Relaxed structures from a DFT study of H at the Σ13 (431)[-111] symmetric tilt grain boundary in fcc Cu

They can include metastable forms and reference structures, such as a clean host or a free molecule. Learned potentials proposed many of the starting structures, and made any amorphous part.

A periodic cell (Cu204H), relaxed in r2SCAN with the first 30 atoms held:
205
Lattice="8.2576 5.2632 0 -2.0644 10.5264 0 0 0 24.3957" pbc="T T T"
Cu -0.011 1.46 0
Cu 4.099 2.841 0
Cu 1.796 4.2 0
Cu 4.048 5.269 0
Cu 2.053 6.723 0
Cu -0.03 8.105 0
Cu 6.164 8.105 0
Cu 3.86 9.463 0
Cu -0.081 10.531 0
Cu 6.112 10.532 0
Cu 4.118 11.986 0
Cu 5.925 14.727 0
Cu 0.014 5.767 1.167
Cu 6.208 5.767 1.167
Cu 2.079 11.029 1.167
Cu 2.089 2.034 1.319
Cu 4.154 7.297 1.319
Cu 6.218 12.56 1.319
Cu -0.046 3.351 1.593
Cu 2.018 8.614 1.593
Cu 4.084 13.877 1.593
Cu -0.046 3.351 22.803
Cu 2.018 8.614 22.803
Cu 4.084 13.877 22.803
Cu 2.089 2.034 23.076
Cu 4.154 7.297 23.076
Cu 6.218 12.56 23.076
Cu 0.014 5.767 23.229
Cu 6.208 5.767 23.229
Cu 2.079 11.029 23.229
Cu 4.124 4.692 2.209
Cu -0.006 9.955 2.209
Cu 6.188 9.956 2.21
Cu 0.047 0.893 2.39
Cu 2.112 6.154 2.388
Cu 4.176 11.418 2.389
Cu 0.009 7.592 2.753
Cu 6.203 7.592 2.753
Cu 2.074 12.855 2.751
Cu 2.026 3.746 3.076
Cu 4.09 9.01 3.075
Cu 6.154 14.274 3.074
Cu 0.01 5.136 3.512
Cu 6.203 5.136 3.511
Cu 2.074 10.399 3.51
Cu 2.077 1.323 3.801
Cu 4.141 6.586 3.801
Cu 6.206 11.85 3.8
Cu -0.006 2.715 4.138
Cu 2.058 7.976 4.133
Cu 4.124 13.241 4.135
Cu 4.107 4.117 4.56
Cu -0.022 9.382 4.561
Cu 6.173 9.382 4.563
Cu 0.003 0.289 4.863
Cu 2.068 5.551 4.862
Cu 4.132 10.814 4.86
Cu 0.002 6.967 5.209
Cu 6.195 6.965 5.207
Cu 2.067 12.231 5.205
Cu 2.045 3.114 5.571
Cu 4.11 8.377 5.568
Cu 6.175 13.642 5.568
Cu -0.013 4.52 5.934
Cu 6.178 4.518 5.929
Cu 2.05 9.781 5.925
Cu 4.121 5.951 6.257
Cu -0.008 11.22 6.258
Cu 6.185 11.221 6.259
Cu -0.001 2.098 6.627
Cu 2.063 7.359 6.62
Cu 4.131 12.626 6.625
Cu 4.103 3.511 6.981
Cu -0.026 8.775 6.981
Cu 6.171 8.771 6.979
Cu 2.038 4.927 7.335
Cu 4.102 10.189 7.328
Cu 6.161 15.452 7.332
Cu 0.003 6.364 7.625
Cu 6.194 6.359 7.622
Cu 2.066 11.625 7.615
Cu 4.117 7.747 8.047
Cu 2.05 2.496 8.063
Cu 6.185 13.023 8.06
Cu -0.032 3.888 8.389
Cu 2.022 9.14 8.373
Cu 4.09 14.412 8.386
Cu 4.091 5.341 8.682
Cu -0.049 10.604 8.672
Cu 6.164 10.595 8.674
Cu 0.022 1.476 9.141
Cu 2.087 6.739 9.136
Cu 4.14 11.991 9.115
Cu 4.091 2.888 9.442
Cu 6.169 8.141 9.444
Cu -0.037 8.155 9.458
Cu 1.992 4.328 9.801
Cu 4.056 9.548 9.767
Cu 6.117 14.849 9.799
Cu 2.012 11.023 9.934
Cu -0.031 5.788 9.962
Cu 6.167 5.768 9.958
Cu 2.108 1.895 10.645
Cu 4.168 7.145 10.634
Cu 6.245 12.404 10.678
Cu -0.039 3.215 10.889
Cu 2.023 8.485 10.875
H 4.566 12.103 10.87
Cu 4.071 13.729 10.929
Cu 4.088 4.72 11.031
Cu -0.065 10.009 11.027
Cu 6.152 9.965 11.026
Cu 2.041 3.829 12.207
Cu 0.039 5.286 12.181
Cu 6.233 5.291 12.179
Cu 2.311 6.342 12.24
Cu 0.014 7.712 12.223
Cu 6.206 7.711 12.244
Cu 4.106 9.082 12.186
Cu 2.07 10.539 12.162
Cu 6.186 14.383 12.223
Cu 0.243 1.094 12.27
Cu 2.051 12.978 12.305
Cu 4.278 11.576 12.588
Cu 4.096 4.805 13.368
Cu -0.027 10.056 13.374
Cu 6.183 10.06 13.369
Cu -0.033 3.275 13.537
Cu 2.032 8.527 13.521
Cu 4.105 13.858 13.58
Cu 2.093 1.943 13.825
Cu 4.17 7.209 13.805
Cu 6.264 12.494 13.831
Cu 0.016 5.856 14.402
Cu 6.201 5.861 14.403
Cu 2.086 11.13 14.38
Cu 2.017 4.39 14.602
Cu 4.087 9.662 14.581
Cu 6.156 14.929 14.621
Cu 4.114 2.965 14.97
Cu 0.003 8.224 14.969
Cu 6.181 8.222 14.964
Cu 0.034 1.539 15.286
Cu 2.107 6.8 15.274
Cu 4.175 12.07 15.271
Cu 4.121 5.405 15.718
Cu 0.001 10.674 15.718
Cu 6.187 10.671 15.718
Cu -0.016 3.958 16.01
Cu 6.181 3.965 16.03
Cu 2.057 9.227 15.999
Cu 4.131 7.828 16.337
Cu 2.065 2.562 16.351
Cu 6.2 13.091 16.355
Cu 0.018 6.416 16.763
Cu 6.21 6.417 16.767
Cu 2.084 11.678 16.757
Cu 2.058 4.984 17.069
Cu 4.124 10.246 17.063
Cu 6.193 15.514 17.078
Cu 4.121 3.563 17.421
Cu -0.002 8.83 17.417
Cu 6.185 8.828 17.416
Cu 0.012 2.153 17.777
Cu 2.079 7.416 17.768
Cu 4.143 12.675 17.772
Cu 4.137 6.007 18.135
Cu 0.011 11.271 18.14
Cu 6.202 11.268 18.138
Cu 0.002 4.567 18.464
Cu 6.197 4.568 18.471
Cu 2.069 9.831 18.46
Cu 2.058 3.159 18.836
Cu 4.123 8.421 18.83
Cu 6.188 13.684 18.836
Cu 0.017 7.007 19.184
Cu 6.21 7.007 19.187
Cu 2.081 12.268 19.184
Cu 0.018 0.327 19.54
Cu 2.082 5.591 19.535
Cu 4.147 10.851 19.534
Cu 4.121 4.155 19.834
Cu -0.007 9.418 19.833
Cu 6.185 9.417 19.833
Cu 0.004 2.748 20.265
Cu 2.069 8.011 20.26
Cu 4.132 13.272 20.262
Cu 2.088 1.353 20.595
Cu 4.152 6.616 20.592
Cu 6.216 11.879 20.593
Cu 0.022 5.165 20.881
Cu 6.215 5.164 20.884
Cu 2.086 10.427 20.881
Cu 2.033 3.771 21.332
Cu 4.097 9.033 21.331
Cu 6.162 14.296 21.332
Cu 0.013 7.61 21.645
Cu 6.206 7.611 21.646
Cu 2.077 12.874 21.646
Cu 0.052 0.91 22.005
Cu 2.116 6.175 22.003
Cu 4.181 11.437 22.004
Cu 4.135 4.714 22.182
Cu 0.006 9.976 22.181
Cu 6.199 9.977 22.181

A periodic cell (Cu204H), relaxed in r2SCAN with the first 30 atoms held:
205
Lattice="8.2576 5.2632 0 -2.0644 10.5264 0 0 0 24.3957" pbc="T T T"
Cu -0.011 1.46 0
Cu 4.099 2.841 0
Cu 1.796 4.2 0
Cu 4.048 5.269 0
Cu 2.053 6.723 0
Cu -0.03 8.105 0
Cu 6.164 8.105 0
Cu 3.86 9.463 0
Cu -0.081 10.531 0
Cu 6.112 10.532 0
Cu 4.118 11.986 0
Cu 5.925 14.727 0
Cu 0.014 5.767 1.167
Cu 6.208 5.767 1.167
Cu 2.079 11.029 1.167
Cu 2.089 2.034 1.319
Cu 4.154 7.297 1.319
Cu 6.218 12.56 1.319
Cu -0.046 3.351 1.593
Cu 2.018 8.614 1.593
Cu 4.084 13.877 1.593
Cu -0.046 3.351 22.803
Cu 2.018 8.614 22.803
Cu 4.084 13.877 22.803
Cu 2.089 2.034 23.076
Cu 4.154 7.297 23.076
Cu 6.218 12.56 23.076
Cu 0.014 5.767 23.229
Cu 6.208 5.767 23.229
Cu 2.079 11.029 23.229
Cu 4.127 4.699 2.209
Cu -0.002 9.962 2.211
Cu 6.193 9.965 2.212
Cu 0.048 0.9 2.39
Cu 2.113 6.161 2.39
Cu 4.177 11.425 2.391
Cu 2.074 12.862 2.75
Cu 0.009 7.598 2.752
Cu 6.204 7.6 2.752
Cu 2.028 3.755 3.072
Cu 4.092 9.019 3.071
Cu 6.156 14.283 3.071
Cu 0.013 5.147 3.514
Cu 6.206 5.148 3.512
Cu 2.077 10.408 3.51
Cu 2.079 1.333 3.799
Cu 4.144 6.598 3.8
Cu 6.208 11.862 3.803
Cu -0.004 2.728 4.136
Cu 2.06 7.988 4.133
Cu 4.125 13.256 4.129
Cu 4.111 4.132 4.559
Cu -0.019 9.394 4.562
Cu 6.176 9.397 4.565
Cu 0.006 0.304 4.862
Cu 2.071 5.565 4.862
Cu 4.135 10.829 4.86
Cu 0.005 6.981 5.211
Cu 6.198 6.984 5.209
Cu 2.068 12.244 5.204
Cu 2.048 3.13 5.566
Cu 4.114 8.393 5.566
Cu 6.178 13.659 5.568
Cu -0.009 4.538 5.935
Cu 6.185 4.54 5.931
Cu 2.053 9.798 5.927
Cu 4.124 5.974 6.256
Cu -0.007 11.238 6.256
Cu 6.189 11.241 6.263
Cu 0 2.121 6.625
Cu 2.065 7.381 6.624
Cu 4.13 12.651 6.608
Cu 4.108 3.534 6.971
Cu -0.019 8.795 6.982
Cu 6.176 8.796 6.986
Cu 2.043 4.947 7.332
Cu 4.108 10.209 7.322
Cu 6.173 15.476 7.332
Cu 0.003 6.382 7.632
Cu 6.197 6.382 7.627
Cu 2.066 11.645 7.618
Cu 4.121 7.778 8.048
Cu 2.048 2.522 8.054
Cu 6.188 13.052 8.057
Cu -0.029 3.917 8.395
Cu 2.035 9.175 8.385
Cu 4.1 14.441 8.388
Cu 4.099 5.37 8.678
Cu -0.032 10.63 8.681
Cu 6.167 10.63 8.687
Cu 0.017 1.495 9.126
Cu 2.087 6.76 9.124
Cu 4.158 12.026 9.075
Cu 4.097 2.931 9.412
Cu -0.023 8.181 9.446
Cu 6.173 8.177 9.447
Cu 2.002 4.354 9.806
Cu 4.077 9.592 9.777
Cu 6.125 14.872 9.808
Cu -0.014 5.817 9.985
Cu 6.175 5.808 9.975
Cu 2.045 11.068 9.956
Cu 2.084 1.913 10.592
Cu 4.164 7.161 10.602
Cu 6.22 12.427 10.614
Cu -0.04 3.23 10.882
Cu 2.031 8.488 10.874
Cu 4.095 13.739 10.882
Cu 4.1 4.744 11.03
Cu -0.037 10.02 11.032
Cu 6.157 10.018 11.038
H 2.964 11.809 11.428
Cu 0.261 1.061 12.211
Cu 2.061 3.8 12.203
Cu 0.077 5.261 12.198
Cu 6.258 5.257 12.188
Cu 2.327 6.33 12.207
Cu 0.026 7.688 12.196
Cu 6.22 7.68 12.205
Cu 4.14 9.047 12.19
Cu 2.132 10.521 12.2
Cu 6.192 14.325 12.207
Cu 2.07 12.988 12.297
Cu 4.421 11.581 12.403
Cu 4.107 4.774 13.369
Cu -0.014 10.021 13.368
Cu 6.191 10.026 13.374
Cu -0.031 3.233 13.525
Cu 2.039 8.501 13.519
Cu 4.125 13.811 13.568
Cu 2.096 1.91 13.813
Cu 4.174 7.178 13.802
Cu 6.27 12.456 13.821
Cu 0.017 5.826 14.414
Cu 6.2 5.832 14.407
Cu 2.054 11.081 14.432
Cu 2.018 4.358 14.599
Cu 4.08 9.634 14.58
Cu 6.161 14.903 14.608
Cu 4.12 2.93 14.963
Cu 0.002 8.193 14.968
Cu 6.182 8.194 14.961
Cu 0.035 1.513 15.285
Cu 2.109 6.771 15.271
Cu 4.167 12.037 15.265
Cu 4.12 5.381 15.719
Cu -0.015 10.642 15.726
Cu 6.184 10.646 15.719
Cu -0.016 3.93 16.008
Cu 2.054 9.188 16.012
Cu 4.117 14.464 16.02
Cu 2.066 2.535 16.349
Cu 4.133 7.804 16.338
Cu 6.196 13.066 16.348
Cu 0.017 6.392 16.767
Cu 6.21 6.394 16.767
Cu 2.082 11.657 16.775
Cu 2.057 4.96 17.066
Cu 4.121 10.224 17.062
Cu 6.186 15.489 17.077
Cu 4.121 3.543 17.417
Cu -0.007 8.806 17.421
Cu 6.185 8.808 17.416
Cu 0.011 2.132 17.777
Cu 2.078 7.391 17.772
Cu 4.142 12.656 17.771
Cu 4.136 5.988 18.136
Cu 0.007 11.25 18.143
Cu 6.199 11.25 18.138
Cu 0.001 4.548 18.465
Cu 6.194 4.548 18.469
Cu 2.067 9.81 18.465
Cu 2.058 3.142 18.834
Cu 4.123 8.404 18.829
Cu 6.186 13.666 18.835
Cu 0.015 6.989 19.187
Cu 6.207 6.99 19.186
Cu 2.08 12.254 19.19
Cu 0.016 0.312 19.539
Cu 2.081 5.574 19.535
Cu 4.145 10.837 19.534
Cu 4.12 4.142 19.834
Cu -0.009 9.403 19.836
Cu 6.184 9.403 19.834
Cu 0.004 2.734 20.264
Cu 2.068 7.997 20.262
Cu 4.132 13.26 20.263
Cu 2.086 1.341 20.597
Cu 4.15 6.604 20.593
Cu 6.215 11.866 20.596
Cu 0.02 5.153 20.883
Cu 6.212 5.153 20.884
Cu 2.084 10.416 20.883
Cu 2.032 3.762 21.329
Cu 4.097 9.023 21.326
Cu 6.16 14.287 21.329
Cu 0.013 7.603 21.644
Cu 6.206 7.602 21.644
Cu 2.078 12.867 21.646
Cu 0.051 0.902 22.007
Cu 2.116 6.167 22.005
Cu 4.18 11.429 22.006
Cu 4.132 4.705 22.184
Cu 0.003 9.968 22.184
Cu 6.196 9.967 22.184

A periodic cell (Cu204H), relaxed in r2SCAN with the first 30 atoms held:
205
Lattice="8.2576 5.2632 0 -2.0644 10.5264 0 0 0 24.3957" pbc="T T T"
Cu -0.011 1.46 0
Cu 4.099 2.841 0
Cu 1.796 4.2 0
Cu 4.048 5.269 0
Cu 2.053 6.723 0
Cu -0.03 8.105 0
Cu 6.164 8.105 0
Cu 3.86 9.463 0
Cu -0.081 10.531 0
Cu 6.112 10.532 0
Cu 4.118 11.986 0
Cu 5.925 14.727 0
Cu 0.014 5.767 1.167
Cu 6.208 5.767 1.167
Cu 2.079 11.029 1.167
Cu 2.089 2.034 1.319
Cu 4.154 7.297 1.319
Cu 6.218 12.56 1.319
Cu -0.046 3.351 1.593
Cu 2.018 8.614 1.593
Cu 4.084 13.877 1.593
Cu -0.046 3.351 22.803
Cu 2.018 8.614 22.803
Cu 4.084 13.877 22.803
Cu 2.089 2.034 23.076
Cu 4.154 7.297 23.076
Cu 6.218 12.56 23.076
Cu 0.014 5.767 23.229
Cu 6.208 5.767 23.229
Cu 2.079 11.029 23.229
Cu 4.135 4.713 2.215
Cu 0.005 9.975 2.214
Cu 6.198 9.974 2.214
Cu 0.052 0.908 2.392
Cu 2.117 6.173 2.392
Cu 4.181 11.435 2.393
Cu 6.208 7.608 2.75
Cu 2.078 12.872 2.749
Cu 0.014 7.608 2.75
Cu 2.035 3.767 3.066
Cu 4.099 9.03 3.067
Cu 6.163 14.292 3.067
Cu 0.022 5.16 3.512
Cu 6.216 5.16 3.514
Cu 2.087 10.424 3.514
Cu 2.088 1.349 3.802
Cu 4.153 6.613 3.802
Cu 6.217 11.875 3.802
Cu 0.006 2.742 4.134
Cu 2.07 8.006 4.135
Cu 4.134 13.269 4.135
Cu 4.124 4.149 4.564
Cu -0.006 9.411 4.563
Cu 6.188 9.41 4.564
Cu 0.02 0.319 4.859
Cu 2.085 5.583 4.859
Cu 4.149 10.845 4.862
Cu 0.018 6.999 5.21
Cu 6.212 6.999 5.211
Cu 2.083 12.264 5.209
Cu 2.064 3.152 5.563
Cu 4.127 8.415 5.565
Cu 6.192 13.677 5.564
Cu 0.009 4.56 5.93
Cu 6.201 4.56 5.934
Cu 2.072 9.823 5.934
Cu 4.143 5.998 6.258
Cu 0.012 11.26 6.257
Cu 6.205 11.258 6.258
Cu 0.018 2.14 6.621
Cu 2.083 7.405 6.622
Cu 4.148 12.669 6.622
Cu 4.131 3.556 6.981
Cu 0.001 8.818 6.98
Cu 6.193 8.816 6.98
Cu 2.07 4.976 7.324
Cu 4.13 10.236 7.331
Cu 6.194 15.499 7.328
Cu 0.026 6.407 7.634
Cu 6.219 6.404 7.639
Cu 2.09 11.668 7.63
Cu 2.075 2.55 8.044
Cu 4.138 7.813 8.049
Cu 6.206 13.076 8.047
Cu -0.006 3.949 8.376
Cu 6.19 3.947 8.39
Cu 2.061 9.208 8.39
Cu 4.139 5.397 8.681
Cu 0.003 10.657 8.676
Cu 6.196 10.656 8.679
Cu 0.047 1.528 9.118
Cu 2.111 6.786 9.117
Cu 4.18 12.049 9.114
Cu 4.131 2.943 9.432
Cu 0.002 8.21 9.437
Cu 6.187 8.21 9.434
Cu 2.031 4.384 9.785
Cu 4.095 9.641 9.802
Cu 6.162 14.905 9.799
Cu 0.022 5.843 9.998
Cu 6.226 5.846 10.015
Cu 2.092 11.105 9.995
Cu 2.127 1.957 10.559
Cu 4.176 7.189 10.576
Cu 6.253 12.462 10.57
Cu -0.022 3.303 10.837
Cu 2.044 8.522 10.868
Cu 4.11 13.784 10.855
Cu 4.105 4.774 11.027
Cu 0.008 10.034 11.027
Cu 6.184 10.053 11.03
Cu 0.134 1.051 11.904
Cu 2.321 6.34 12.118
Cu 6.22 7.686 12.142
Cu 4.417 11.609 12.128
Cu 2.062 3.832 12.189
Cu 0.065 5.273 12.224
Cu 6.208 5.251 12.232
Cu 0.017 7.691 12.166
Cu 4.153 9.056 12.192
Cu 2.211 10.523 12.219
H -0.271 11.352 12.25
Cu 2.112 12.969 12.167
Cu 6.162 14.306 12.204
Cu 4.072 4.739 13.373
Cu -0.031 9.987 13.372
Cu 6.161 10.005 13.367
Cu -0.055 3.196 13.49
Cu 2.026 8.473 13.504
Cu 4.086 13.736 13.529
Cu 2.075 1.9 13.771
Cu 4.16 7.151 13.767
Cu 6.229 12.419 13.787
Cu -0.027 5.797 14.436
Cu 6.168 5.793 14.44
Cu 2.039 11.062 14.434
Cu 1.979 4.326 14.592
Cu 4.057 9.599 14.587
Cu 6.12 14.854 14.61
Cu 4.09 2.9 14.947
Cu 6.163 8.164 14.945
Cu -0.026 8.168 14.95
Cu 0.01 1.485 15.283
Cu 2.083 6.743 15.259
Cu 4.145 12.009 15.275
Cu 4.087 5.354 15.716
Cu -0.041 10.617 15.719
Cu 6.152 10.616 15.715
Cu -0.043 3.897 16.003
Cu 2.028 9.162 16.003
Cu 4.084 14.423 16.014
Cu 2.044 2.507 16.33
Cu 4.112 7.773 16.328
Cu 6.177 13.033 16.343
Cu -0.003 6.372 16.77
Cu 6.188 6.372 16.775
Cu 2.06 11.635 16.773
Cu 2.032 4.936 17.061
Cu 4.096 10.199 17.063
Cu 6.16 15.462 17.07
Cu 4.097 3.521 17.414
Cu -0.027 8.784 17.416
Cu 6.163 8.784 17.412
Cu -0.004 2.111 17.775
Cu 2.061 7.372 17.766
Cu 4.124 12.634 17.774
Cu 4.116 5.966 18.135
Cu -0.011 11.23 18.137
Cu 6.181 11.227 18.137
Cu -0.017 4.528 18.462
Cu 6.175 4.527 18.467
Cu 2.047 9.791 18.462
Cu 2.042 3.122 18.826
Cu 4.107 8.384 18.826
Cu 6.172 13.648 18.83
Cu 0.001 6.973 19.186
Cu 6.194 6.974 19.187
Cu 2.065 12.238 19.188
Cu 0.002 0.296 19.535
Cu 2.066 5.559 19.531
Cu 4.131 10.821 19.533
Cu 4.105 4.126 19.834
Cu -0.022 9.389 19.834
Cu 6.171 9.388 19.833
Cu -0.007 2.721 20.262
Cu 2.058 7.983 20.258
Cu 4.122 13.246 20.262
Cu 2.077 1.328 20.595
Cu 4.141 6.59 20.594
Cu 6.205 11.854 20.595
Cu 0.01 5.141 20.883
Cu 6.203 5.14 20.885
Cu 2.074 10.404 20.884
Cu 2.025 3.752 21.321
Cu 4.089 9.014 21.323
Cu 6.153 14.277 21.323
Cu 0.009 7.594 21.642
Cu 6.201 7.594 21.642
Cu 2.073 12.858 21.643
Cu 0.048 0.894 22.007
Cu 2.112 6.158 22.006
Cu 4.176 11.421 22.007
Cu 4.124 4.694 22.186
Cu -0.005 9.956 22.186
Cu 6.189 9.957 22.186

A periodic cell (Cu204H), relaxed in r2SCAN with the first 30 atoms held:
205
Lattice="8.2576 5.2632 0 -2.0644 10.5264 0 0 0 24.3957" pbc="T T T"
Cu -0.011 1.46 0
Cu 4.099 2.841 0
Cu 1.796 4.2 0
Cu 4.048 5.269 0
Cu 2.053 6.723 0
Cu -0.03 8.105 0
Cu 6.164 8.105 0
Cu 3.86 9.463 0
Cu -0.081 10.531 0
Cu 6.112 10.532 0
Cu 4.118 11.986 0
Cu 5.925 14.727 0
Cu 0.014 5.767 1.167
Cu 6.208 5.767 1.167
Cu 2.079 11.029 1.167
Cu 2.089 2.034 1.319
Cu 4.154 7.297 1.319
Cu 6.218 12.56 1.319
Cu -0.046 3.351 1.593
Cu 2.018 8.614 1.593
Cu 4.084 13.877 1.593
Cu -0.046 3.351 22.803
Cu 2.018 8.614 22.803
Cu 4.084 13.877 22.803
Cu 2.089 2.034 23.076
Cu 4.154 7.297 23.076
Cu 6.218 12.56 23.076
Cu 0.014 5.767 23.229
Cu 6.208 5.767 23.229
Cu 2.079 11.029 23.229
Cu 4.124 4.697 2.211
Cu -0.006 9.958 2.209
Cu 6.19 9.961 2.212
Cu 0.047 0.896 2.39
Cu 2.112 6.158 2.39
Cu 4.175 11.423 2.391
Cu 2.072 12.86 2.749
Cu 0.007 7.595 2.752
Cu 6.201 7.597 2.752
Cu 2.025 3.751 3.074
Cu 4.09 9.015 3.074
Cu 6.152 14.278 3.074
Cu 0.01 5.142 3.512
Cu 6.201 5.143 3.511
Cu 2.073 10.403 3.51
Cu 2.075 1.329 3.799
Cu 4.141 6.593 3.803
Cu 6.203 11.857 3.804
Cu -0.008 2.723 4.136
Cu 2.056 7.981 4.133
Cu 4.121 13.249 4.135
Cu 4.106 4.125 4.563
Cu -0.025 9.387 4.561
Cu 6.171 9.392 4.566
Cu 0 0.297 4.86
Cu 2.066 5.558 4.862
Cu 4.13 10.823 4.864
Cu -0.001 6.975 5.209
Cu 6.194 6.978 5.21
Cu 2.063 12.238 5.201
Cu 2.043 3.122 5.569
Cu 4.108 8.387 5.571
Cu 6.17 13.651 5.571
Cu -0.016 4.53 5.934
Cu 6.177 4.532 5.929
Cu 2.045 9.785 5.924
Cu 4.118 5.964 6.258
Cu -0.016 11.228 6.254
Cu 6.183 11.234 6.265
Cu -0.003 2.113 6.627
Cu 2.061 7.368 6.622
Cu 4.122 12.639 6.625
Cu 4.103 3.519 6.983
Cu -0.032 8.782 6.982
Cu 6.166 8.79 6.986
Cu 2.035 4.936 7.332
Cu 4.097 10.203 7.332
Cu 6.163 15.467 7.33
Cu -0.002 6.373 7.629
Cu 6.19 6.379 7.625
Cu 2.049 11.627 7.602
Cu 2.047 2.508 8.064
Cu 4.114 7.762 8.053
Cu 6.174 13.039 8.071
Cu -0.04 3.906 8.391
Cu 2.024 9.155 8.375
Cu 4.098 14.444 8.378
Cu 4.09 5.351 8.682
Cu -0.053 10.616 8.677
Cu 6.152 10.625 8.691
Cu 0.007 1.489 9.129
Cu 2.08 6.746 9.129
Cu 4.147 12.012 9.118
Cu 4.088 2.911 9.442
Cu -0.032 8.168 9.449
Cu 6.164 8.171 9.452
Cu 1.992 4.333 9.802
Cu 4.059 9.575 9.781
Cu 6.113 14.861 9.807
Cu 2.009 11.027 9.944
Cu -0.026 5.799 9.974
Cu 6.16 5.798 9.969
H 3.045 12.417 10.504
Cu 2.064 1.893 10.625
Cu 4.16 7.165 10.62
Cu 6.234 12.422 10.658
Cu -0.052 3.224 10.888
Cu 2.021 8.48 10.876
Cu 4.104 13.746 10.919
Cu 4.079 4.761 11.038
Cu -0.049 10.008 11.032
Cu 6.135 10.018 11.039
Cu 2.058 3.809 12.201
Cu 0.062 5.269 12.189
Cu 6.248 5.278 12.186
Cu 2.317 6.335 12.241
Cu 0.025 7.697 12.223
Cu 6.21 7.701 12.223
Cu 4.119 9.076 12.191
Cu 2.105 10.514 12.18
Cu 6.189 14.349 12.212
Cu 0.249 1.076 12.268
Cu 2.077 12.961 12.303
Cu 4.36 11.567 12.495
Cu 4.109 4.783 13.371
Cu -0.018 10.039 13.371
Cu 6.196 10.035 13.375
Cu -0.024 3.253 13.533
Cu 2.042 8.507 13.53
Cu 4.119 13.819 13.563
Cu 2.109 1.928 13.814
Cu 4.18 7.193 13.801
Cu 6.27 12.471 13.821
Cu 0.02 5.841 14.408
Cu 6.207 5.842 14.408
Cu 2.086 11.111 14.392
Cu 2.022 4.376 14.598
Cu 4.092 9.643 14.587
Cu 6.162 14.913 14.613
Cu 4.125 2.947 14.967
Cu 0.006 8.208 14.968
Cu 6.188 8.204 14.964
Cu 0.044 1.523 15.281
Cu 2.112 6.783 15.278
Cu 4.178 12.051 15.271
Cu 4.126 5.392 15.719
Cu 0.003 10.658 15.719
Cu 6.192 10.656 15.721
Cu -0.011 3.942 16.01
Cu 6.187 3.948 16.021
Cu 2.06 9.21 16.003
Cu 2.072 2.549 16.348
Cu 4.137 7.813 16.34
Cu 6.203 13.076 16.349
Cu 0.022 6.403 16.766
Cu 6.216 6.404 16.767
Cu 2.088 11.665 16.761
Cu 2.062 4.97 17.069
Cu 4.128 10.234 17.064
Cu 6.195 15.499 17.076
Cu 4.125 3.552 17.419
Cu -0.001 8.818 17.418
Cu 6.189 8.816 17.418
Cu 0.017 2.14 17.776
Cu 2.083 7.404 17.771
Cu 4.147 12.665 17.772
Cu 4.141 5.995 18.137
Cu 0.013 11.26 18.14
Cu 6.204 11.258 18.139
Cu 0.005 4.556 18.464
Cu 6.199 4.557 18.468
Cu 2.072 9.82 18.462
Cu 2.061 3.149 18.835
Cu 4.127 8.412 18.831
Cu 6.191 13.675 18.834
Cu 0.019 6.997 19.186
Cu 6.212 6.997 19.187
Cu 2.084 12.26 19.185
Cu 0.021 0.318 19.538
Cu 2.084 5.582 19.535
Cu 4.149 10.843 19.534
Cu 4.123 4.147 19.834
Cu -0.005 9.41 19.833
Cu 6.188 9.409 19.834
Cu 0.006 2.74 20.264
Cu 2.07 8.003 20.262
Cu 4.134 13.265 20.262
Cu 2.089 1.347 20.595
Cu 4.153 6.609 20.593
Cu 6.217 11.872 20.594
Cu 0.022 5.158 20.882
Cu 6.216 5.158 20.884
Cu 2.087 10.421 20.881
Cu 2.034 3.766 21.33
Cu 4.098 9.028 21.328
Cu 6.163 14.291 21.33
Cu 0.014 7.606 21.644
Cu 6.207 7.606 21.645
Cu 2.079 12.87 21.646
Cu 0.053 0.906 22.006
Cu 2.118 6.17 22.005
Cu 4.181 11.432 22.005
Cu 4.134 4.709 22.182
Cu 0.005 9.972 22.182
Cu 6.198 9.972 22.183
